Relaxed crystal structures

GaAl2P3 (Cmc21), relaxed in r2SCAN+rVV10:
{"group": "Cmc2_1", "cell": {"a": 11.544, "b": 6.662, "c": 6.337}, "sites": [["Al", "8b", 0.1667, 0.3335, 0], ["Ga", "4a", 0, 0.1661, 0.5014], ["P", "8b", 0.1664, 0.3329, 0.3741], ["P", "4a", 0, 0.1665, 0.875]]}

MgSiP2 (Pna21), relaxed in r2SCAN+rVV10:
{"group": "Pna2_1", "cell": {"a": 6.547, "b": 8.025, "c": 6.331}, "sites": [["Mg", "4a", 0.0877, 0.6202, 0.992], ["Si", "4a", 0.0695, 0.1259, -0.0039], ["P", "4a", 0.0523, 0.1076, 0.3519], ["P", "4a", 0.1023, 0.6458, 0.3914]]}

GaAl3P4 (Pmn21), relaxed in r2SCAN+rVV10:
{"group": "Pmn2_1", "cell": {"a": 7.703, "b": 6.664, "c": 6.338}, "sites": [["Ga", "2a", 0, 0.8333, 0.501], ["Al", "2a", 0, 0.1662, -0.0001], ["Al", "4b", 0.2498, 0.3333, 0.4999], ["P", "2a", 0, 0.8327, 0.8748], ["P", "2a", 0, 0.1663, 0.3742], ["P", "4b", 0.2502, 0.3331, 0.8741]]}

Al4AsP3 (P3m1), relaxed in r2SCAN+rVV10:
{"group": "P3m1", "cell": {"a": 3.89, "c": 12.783}, "sites": [["Al", "1b", "1/3", "2/3", 0], ["As", "1b", "1/3", "2/3", 0.1918], ["Al", "1c", "2/3", "1/3", 0.2607], ["P", "1c", "2/3", "1/3", 0.4462], ["Al", "1b", "1/3", "2/3", 0.507], ["P", "1b", "1/3", "2/3", 0.6928], ["Al", "1c", "2/3", "1/3", 0.7537], ["P", "1c", "2/3", "1/3", 0.9396]]}

Al3AsP2 (Cc), relaxed in r2SCAN+rVV10:
{"group": "Cc", "cell": {"a": 6.768, "b": 11.728, "c": 6.767, "beta": 109.4}, "sites": [["As", "4a", 0, 0.0843, 0], ["P", "4a", 0.0001, 0.2517, 0.4993], ["P", "4a", 0.4996, 0.083, 0.4995], ["Al", "4a", 0.3825, 0.083, 0.1279], ["Al", "4a", 0.3721, 0.2457, 0.6271], ["Al", "4a", 0.3698, 0.4123, 0.1188]]}

Al3AsP2 (Imm2), relaxed in r2SCAN+rVV10:
{"group": "Imm2", "cell": {"a": 11.737, "b": 3.912, "c": 5.518}, "sites": [["As", "2a", 0, 0, 0], ["P", "4c", 0.3326, 0, -0.0015], ["Al", "4c", 0.1707, 0, 0.2542], ["Al", "2b", 0, 0.5, 0.7382]]}
